Relaxed structures from a DFT study of cyclo[CH(SiCl3)CHCHCHCH] adsorbed on Ni/Si-terminated NiSi(111)

They can include metastable forms and reference structures, such as a clean host or a free molecule. Learned potentials proposed many of the starting structures, and made any amorphous part.

A slab (C5Cl3H5Ni42Si49), relaxed in rev-vdW-DF2 with the first 51 atoms held:
104
Lattice="12.2077 0 0 -3.6401 9.4845 0 0 0 27.5" pbc="T T F"
Si 10.925 0.632 6
Si 5.643 3.794 6
Si 0.36 6.955 6
Ni 10.224 2.833 6.214
Ni 4.942 5.995 6.214
Ni -0.341 9.156 6.214
Si 5.426 0.475 6.349
Si 0.144 3.637 6.349
Si 7.069 6.798 6.349
Si 1.746 1.488 6.425
Si 8.671 4.65 6.425
Si 3.389 7.811 6.425
Ni 3.874 2.291 6.56
Ni -1.409 5.453 6.56
Ni 5.516 8.614 6.56
Si 8.455 1.331 6.774
Si 3.172 4.492 6.774
Si -2.11 7.654 6.774
Ni 6.365 2.25 7.511
Ni 1.083 5.412 7.511
Ni 8.008 8.573 7.511
Ni -0.119 1.743 7.78
Ni 6.806 4.905 7.78
Ni 1.523 8.066 7.78
Si 9.998 2.662 8.517
Si 4.716 5.824 8.517
Si -0.567 8.985 8.517
Ni 2.372 1.702 8.731
Ni 9.297 4.863 8.731
Ni 4.015 8.025 8.731
Si 6.102 0.357 8.942
Si 4.499 2.505 8.866
Si 0.82 3.518 8.942
Si -0.783 5.667 8.866
Si 7.745 6.68 8.942
Si 6.142 8.828 8.866
Ni 8.229 1.16 9.077
Ni 2.947 4.321 9.077
Ni -2.336 7.483 9.077
Si 0.603 0.2 9.291
Si 7.528 3.361 9.291
Si 2.246 6.522 9.291
Ni 10.721 1.119 10.028
Ni 5.438 4.28 10.028
Ni 0.156 7.441 10.028
Ni 4.236 0.612 10.296
Ni -1.046 3.773 10.296
Ni 5.879 6.934 10.296
Si 2.147 1.531 11.033
Si 9.072 4.692 11.033
Si 3.789 7.854 11.033
Ni 6.729 0.567 11.221
Ni 1.436 3.731 11.233
Ni 8.365 6.88 11.243
Si 8.852 1.365 11.409
Si 3.579 4.505 11.415
Si -1.706 7.674 11.415
Si 6.808 8.694 11.443
Si 5.182 2.367 11.488
Si -0.107 5.544 11.461
Ni 0.387 0.009 11.564
Ni 7.319 3.184 11.589
Ni 2.027 6.335 11.573
Si -0.295 2.225 11.799
Si 6.583 5.395 11.78
Si 1.344 8.558 11.793
Ni 4.457 6.305 12.546
Ni -0.778 9.46 12.531
Ni 9.725 3.118 12.637
Ni 3.288 2.615 12.846
Ni -2.009 5.783 12.833
Ni 4.942 8.936 12.838
Si 6.58 0.319 13.632
Si 1.258 3.467 13.621
Si 8.166 6.545 13.633
Ni 7.413 8.799 13.641
Ni 5.771 2.564 13.701
Ni 0.444 5.711 13.673
Si 0.971 0.019 13.913
Si 2.568 6.406 13.94
Si 9.598 1.146 14.004
Ni -0.438 1.839 14.025
Si 4.168 4.396 14.039
Ni 6.315 5.103 13.956
Si -1.055 7.555 14.018
Ni 1.141 8.21 13.981
Si 7.875 3.481 14.058
Si 4.241 0.938 14.208
Si -1.102 4.132 14.223
Si 5.822 7.291 14.223
C 9.307 1.777 15.783
C 10.767 2.226 15.881
C 8.441 3.045 15.875
C 10.75 3.743 16.055
H 9.055 5.15 16.151
H 7.498 2.879 16.42
H 9.034 0.978 16.49
C 9.334 4.136 16.507
H 11.403 1.643 16.556
H -0.634 4.129 16.676
Si 9.152 4.249 18.366
Cl 7.208 4.713 18.843
Cl -1.825 5.73 19.086
Cl 9.652 2.479 19.283

A slab (C5Cl3H5Ni42Si49), relaxed in rev-vdW-DF2 with the first 51 atoms held:
104
Lattice="12.2077 0 0 -3.6401 9.4845 0 0 0 27.5" pbc="T T F"
Si 10.925 0.632 6
Si 5.643 3.794 6
Si 0.36 6.955 6
Ni 10.224 2.833 6.214
Ni 4.942 5.995 6.214
Ni -0.341 9.156 6.214
Si 5.426 0.475 6.349
Si 0.144 3.637 6.349
Si 7.069 6.798 6.349
Si 1.746 1.488 6.425
Si 8.671 4.65 6.425
Si 3.389 7.811 6.425
Ni 3.874 2.291 6.56
Ni -1.409 5.453 6.56
Ni 5.516 8.614 6.56
Si 8.455 1.331 6.774
Si 3.172 4.492 6.774
Si -2.11 7.654 6.774
Ni 6.365 2.25 7.511
Ni 1.083 5.412 7.511
Ni 8.008 8.573 7.511
Ni -0.119 1.743 7.78
Ni 6.806 4.905 7.78
Ni 1.523 8.066 7.78
Si 9.998 2.662 8.517
Si 4.716 5.824 8.517
Si -0.567 8.985 8.517
Ni 2.372 1.702 8.731
Ni 9.297 4.863 8.731
Ni 4.015 8.025 8.731
Si 6.102 0.357 8.942
Si 4.499 2.505 8.866
Si 0.82 3.518 8.942
Si -0.783 5.667 8.866
Si 7.745 6.68 8.942
Si 6.142 8.828 8.866
Ni 8.229 1.16 9.077
Ni 2.947 4.321 9.077
Ni -2.336 7.483 9.077
Si 0.603 0.2 9.291
Si 7.528 3.361 9.291
Si 2.246 6.522 9.291
Ni 10.721 1.119 10.028
Ni 5.438 4.28 10.028
Ni 0.156 7.441 10.028
Ni 4.236 0.612 10.296
Ni -1.046 3.773 10.296
Ni 5.879 6.934 10.296
Si 2.147 1.531 11.033
Si 9.072 4.692 11.033
Si 3.789 7.854 11.033
Ni 6.73 0.563 11.222
Ni 1.424 3.724 11.24
Ni 8.347 6.878 11.252
Si 8.861 1.373 11.407
Si 3.575 4.51 11.417
Si -1.714 7.662 11.403
Si 6.782 8.699 11.443
Si 5.157 2.36 11.515
Ni 7.293 3.153 11.517
Si -0.12 5.545 11.466
Ni -3.26 9.473 11.541
Ni 2.018 6.336 11.585
Si -0.317 2.21 11.841
Si 6.577 5.378 11.808
Si 1.347 8.556 11.791
Ni -0.765 9.451 12.493
Ni 4.462 6.318 12.558
Ni 9.731 3.111 12.714
Ni -2.026 5.799 12.839
Ni 3.264 2.624 12.872
Ni 4.927 8.991 12.879
Si 6.555 0.344 13.642
Si 1.232 3.509 13.606
Si 8.163 6.592 13.648
Ni 7.404 8.84 13.619
Ni 0.418 5.71 13.699
Ni 5.7 2.568 13.754
Si 7.755 3.48 13.764
Si -2.645 9.475 13.866
Si 4.146 4.423 14.047
Ni 6.303 5.147 14.026
Si 2.554 6.39 13.957
Si -1.049 7.569 14.025
Ni 1.148 8.206 13.983
Si 9.509 1.215 14.083
Ni -0.395 1.84 14.104
Si 5.809 7.339 14.237
Si 4.182 0.913 14.25
Si -1.17 4.189 14.28
H 8.578 3.551 15.865
C 9.563 1.561 16
C 11.058 1.339 16.125
C 10.777 3.716 16.131
C -0.465 2.544 16.18
H 11.486 0.369 16.376
C 9.406 3.044 16.412
H 0.576 2.652 16.485
H 8.944 0.851 16.57
H -1.176 4.54 16.815
Si 8.859 3.245 18.192
Cl 7.043 2.323 18.436
Cl 8.655 5.249 18.597
Cl 10.21 2.436 19.508

A slab (C5Cl3H5Ni42Si49), relaxed in rev-vdW-DF2 with the first 51 atoms held:
104
Lattice="12.2077 0 0 -3.6401 9.4845 0 0 0 27.5" pbc="T T F"
Si 10.925 0.632 6
Si 5.643 3.794 6
Si 0.36 6.955 6
Ni 10.224 2.833 6.214
Ni 4.942 5.995 6.214
Ni -0.341 9.156 6.214
Si 5.426 0.475 6.349
Si 0.144 3.637 6.349
Si 7.069 6.798 6.349
Si 1.746 1.488 6.425
Si 8.671 4.65 6.425
Si 3.389 7.811 6.425
Ni 3.874 2.291 6.56
Ni -1.409 5.453 6.56
Ni 5.516 8.614 6.56
Si 8.455 1.331 6.774
Si 3.172 4.492 6.774
Si -2.11 7.654 6.774
Ni 6.365 2.25 7.511
Ni 1.083 5.412 7.511
Ni 8.008 8.573 7.511
Ni -0.119 1.743 7.78
Ni 6.806 4.905 7.78
Ni 1.523 8.066 7.78
Si 9.998 2.662 8.517
Si 4.716 5.824 8.517
Si -0.567 8.985 8.517
Ni 2.372 1.702 8.731
Ni 9.297 4.863 8.731
Ni 4.015 8.025 8.731
Si 6.102 0.357 8.942
Si 4.499 2.505 8.866
Si 0.82 3.518 8.942
Si -0.783 5.667 8.866
Si 7.745 6.68 8.942
Si 6.142 8.828 8.866
Ni 8.229 1.16 9.077
Ni 2.947 4.321 9.077
Ni -2.336 7.483 9.077
Si 0.603 0.2 9.291
Si 7.528 3.361 9.291
Si 2.246 6.522 9.291
Ni 10.721 1.119 10.028
Ni 5.438 4.28 10.028
Ni 0.156 7.441 10.028
Ni 4.236 0.612 10.296
Ni -1.046 3.773 10.296
Ni 5.879 6.934 10.296
Si 2.147 1.531 11.033
Si 9.072 4.692 11.033
Si 3.789 7.854 11.033
Ni 6.717 0.55 11.247
Ni 1.446 3.727 11.224
Ni 8.361 6.897 11.237
Si 8.861 1.337 11.417
Si 3.577 4.517 11.421
Si -1.7 7.67 11.418
Si 5.157 2.372 11.458
Si -0.111 5.525 11.504
Ni 2.028 6.317 11.538
Si 6.812 8.704 11.479
Ni 0.379 0.012 11.586
Ni 7.32 3.156 11.562
Si 6.632 5.383 11.723
Si -0.298 2.234 11.794
Si 1.296 8.543 11.793
Ni 9.796 3.133 12.525
Ni -0.821 9.473 12.556
Ni 4.442 6.254 12.709
Ni 3.295 2.647 12.881
Ni -1.994 5.779 12.864
Ni 4.917 8.927 12.86
Si 6.525 0.245 13.634
Si 1.3 3.509 13.64
Si 8.191 6.648 13.64
Ni 5.771 2.491 13.653
Ni 0.468 5.737 13.736
Ni 7.351 8.85 13.714
Si 2.539 6.673 13.85
Si 7.907 3.107 13.937
Ni 6.547 4.96 13.859
Si 0.917 0.061 13.957
Si 9.532 1.224 14.02
Ni -0.482 1.883 13.985
Ni 1.023 8.293 13.994
Si 4.309 4.307 14.105
Si -1.127 7.573 14.052
Si 4.173 0.992 14.248
Si -1.061 4.085 14.24
Si 5.813 7.244 14.273
H 6.355 4.95 15.896
C 4.132 4.76 16.037
C 5.303 6.909 16.157
C 3.184 5.886 16.279
C 3.839 7.083 16.343
H 2.115 5.748 16.44
C 5.491 5.392 16.456
H 3.36 8.052 16.49
H 3.873 3.824 16.558
H 5.916 7.587 16.771
Si 6.007 5.012 18.218
Cl 6.221 2.976 18.388
Cl 7.825 5.911 18.548
Cl 4.674 5.663 19.632

A slab (C5Cl3H5Ni42Si49), relaxed in rev-vdW-DF2 with the first 51 atoms held:
104
Lattice="12.2077 0 0 -3.6401 9.4845 0 0 0 27.5" pbc="T T F"
Si 10.925 0.632 6
Si 5.643 3.794 6
Si 0.36 6.955 6
Ni 10.224 2.833 6.214
Ni 4.942 5.995 6.214
Ni -0.341 9.156 6.214
Si 5.426 0.475 6.349
Si 0.144 3.637 6.349
Si 7.069 6.798 6.349
Si 1.746 1.488 6.425
Si 8.671 4.65 6.425
Si 3.389 7.811 6.425
Ni 3.874 2.291 6.56
Ni -1.409 5.453 6.56
Ni 5.516 8.614 6.56
Si 8.455 1.331 6.774
Si 3.172 4.492 6.774
Si -2.11 7.654 6.774
Ni 6.365 2.25 7.511
Ni 1.083 5.412 7.511
Ni 8.008 8.573 7.511
Ni -0.119 1.743 7.78
Ni 6.806 4.905 7.78
Ni 1.523 8.066 7.78
Si 9.998 2.662 8.517
Si 4.716 5.824 8.517
Si -0.567 8.985 8.517
Ni 2.372 1.702 8.731
Ni 9.297 4.863 8.731
Ni 4.015 8.025 8.731
Si 6.102 0.357 8.942
Si 4.499 2.505 8.866
Si 0.82 3.518 8.942
Si -0.783 5.667 8.866
Si 7.745 6.68 8.942
Si 6.142 8.828 8.866
Ni 8.229 1.16 9.077
Ni 2.947 4.321 9.077
Ni -2.336 7.483 9.077
Si 0.603 0.2 9.291
Si 7.528 3.361 9.291
Si 2.246 6.522 9.291
Ni 10.721 1.119 10.028
Ni 5.438 4.28 10.028
Ni 0.156 7.441 10.028
Ni 4.236 0.612 10.296
Ni -1.046 3.773 10.296
Ni 5.879 6.934 10.296
Si 2.147 1.531 11.033
Si 9.072 4.692 11.033
Si 3.789 7.854 11.033
Ni 1.441 3.728 11.212
Ni 8.362 6.893 11.236
Ni 6.721 0.56 11.253
Si 8.865 1.361 11.413
Si 5.171 2.374 11.428
Si 3.565 4.513 11.414
Si -1.703 7.665 11.415
Si -0.094 5.526 11.513
Si 6.818 8.703 11.466
Ni 0.381 0.011 11.58
Ni 7.318 3.168 11.561
Ni 2.041 6.346 11.588
Si -0.303 2.235 11.792
Si 6.632 5.386 11.812
Si 1.296 8.553 11.786
Ni 9.784 3.148 12.552
Ni 4.459 6.266 12.589
Ni -0.825 9.462 12.553
Ni 3.303 2.596 12.821
Ni 4.909 8.946 12.818
Ni -1.989 5.784 12.862
Si 6.532 0.224 13.641
Ni 5.776 2.468 13.623
Si 1.306 3.465 13.614
Si 8.163 6.637 13.622
Ni 0.55 5.737 13.733
Ni 7.346 8.859 13.698
Si 0.91 0.071 13.948
Si 7.882 3.208 13.919
Si 9.501 1.237 14.015
Ni -0.505 1.889 13.979
Si 4.308 4.286 13.988
Si -1.101 7.558 14.043
Ni 1.048 8.265 13.974
Ni 6.479 5.031 14.064
Si 2.687 6.733 14.08
Si 4.178 0.97 14.23
Si -1.011 4.119 14.207
Si 5.75 7.309 14.224
C 3.718 4.752 15.779
C 3.6 6.297 15.766
C 5.067 6.795 15.916
C 5.928 5.52 16.045
H 2.804 4.232 16.097
H 5.362 3.418 16.388
C 4.991 4.444 16.586
H 6.882 5.659 16.569
H 2.974 6.679 16.589
H 5.175 7.528 16.73
Si 4.778 4.419 18.454
Cl 3.411 2.959 18.939
Cl 6.587 3.937 19.306
Cl 4.145 6.196 19.275

A slab (C5Cl3H5Ni42Si49), relaxed in rev-vdW-DF2 with the first 51 atoms held:
104
Lattice="12.2077 0 0 -3.6401 9.4845 0 0 0 27.5" pbc="T T F"
Si 10.925 0.632 6
Si 5.643 3.794 6
Si 0.36 6.955 6
Ni 10.224 2.833 6.214
Ni 4.942 5.995 6.214
Ni -0.341 9.156 6.214
Si 5.426 0.475 6.349
Si 0.144 3.637 6.349
Si 7.069 6.798 6.349
Si 1.746 1.488 6.425
Si 8.671 4.65 6.425
Si 3.389 7.811 6.425
Ni 3.874 2.291 6.56
Ni -1.409 5.453 6.56
Ni 5.516 8.614 6.56
Si 8.455 1.331 6.774
Si 3.172 4.492 6.774
Si -2.11 7.654 6.774
Ni 6.365 2.25 7.511
Ni 1.083 5.412 7.511
Ni 8.008 8.573 7.511
Ni -0.119 1.743 7.78
Ni 6.806 4.905 7.78
Ni 1.523 8.066 7.78
Si 9.998 2.662 8.517
Si 4.716 5.824 8.517
Si -0.567 8.985 8.517
Ni 2.372 1.702 8.731
Ni 9.297 4.863 8.731
Ni 4.015 8.025 8.731
Si 6.102 0.357 8.942
Si 4.499 2.505 8.866
Si 0.82 3.518 8.942
Si -0.783 5.667 8.866
Si 7.745 6.68 8.942
Si 6.142 8.828 8.866
Ni 8.229 1.16 9.077
Ni 2.947 4.321 9.077
Ni -2.336 7.483 9.077
Si 0.603 0.2 9.291
Si 7.528 3.361 9.291
Si 2.246 6.522 9.291
Ni 10.721 1.119 10.028
Ni 5.438 4.28 10.028
Ni 0.156 7.441 10.028
Ni 4.236 0.612 10.296
Ni -1.046 3.773 10.296
Ni 5.879 6.934 10.296
Si 2.147 1.531 11.033
Si 9.072 4.692 11.033
Si 3.789 7.854 11.033
Ni 6.722 0.561 11.247
Ni 1.441 3.729 11.222
Ni 8.358 6.892 11.249
Si 8.865 1.357 11.411
Si 5.17 2.375 11.425
Si 3.561 4.52 11.393
Si -1.705 7.661 11.418
Si -0.097 5.526 11.516
Si 6.818 8.705 11.46
Ni 0.382 0.01 11.579
Ni 7.319 3.163 11.552
Ni 2.035 6.348 11.586
Si -0.299 2.234 11.793
Si 6.635 5.382 11.823
Si 1.299 8.554 11.783
Ni 9.791 3.145 12.541
Ni -0.824 9.46 12.55
Ni 4.46 6.269 12.58
Ni 3.303 2.599 12.824
Ni 4.912 8.943 12.807
Ni -1.99 5.781 12.869
Si 6.535 0.219 13.633
Ni 5.779 2.469 13.611
Si 1.315 3.468 13.642
Si 8.151 6.619 13.647
Ni 0.549 5.732 13.74
Ni 7.345 8.848 13.686
Si 0.907 0.059 13.945
Si 7.894 3.209 13.897
Si 9.505 1.23 14.009
Ni -0.502 1.881 13.979
Si 4.299 4.307 13.955
Si -1.103 7.56 14.044
Ni 1.046 8.265 13.967
Ni 6.463 5.01 14.078
Si 2.679 6.722 14.083
Si 4.187 0.968 14.217
Si -1.012 4.107 14.203
Si 5.731 7.304 14.236
C 4.04 4.901 15.742
C 3.61 6.391 15.771
C 5.561 4.898 16
C 4.929 7.181 15.977
H 3.427 4.257 16.391
H 4.786 8.167 16.444
H 5.942 3.979 16.46
H 6.924 6.513 16.644
H 2.894 6.592 16.585
C 5.862 6.209 16.725
Si 5.623 6.114 18.59
Cl 3.772 5.428 19.169
Cl 7.039 4.839 19.362
Cl 5.9 7.982 19.406
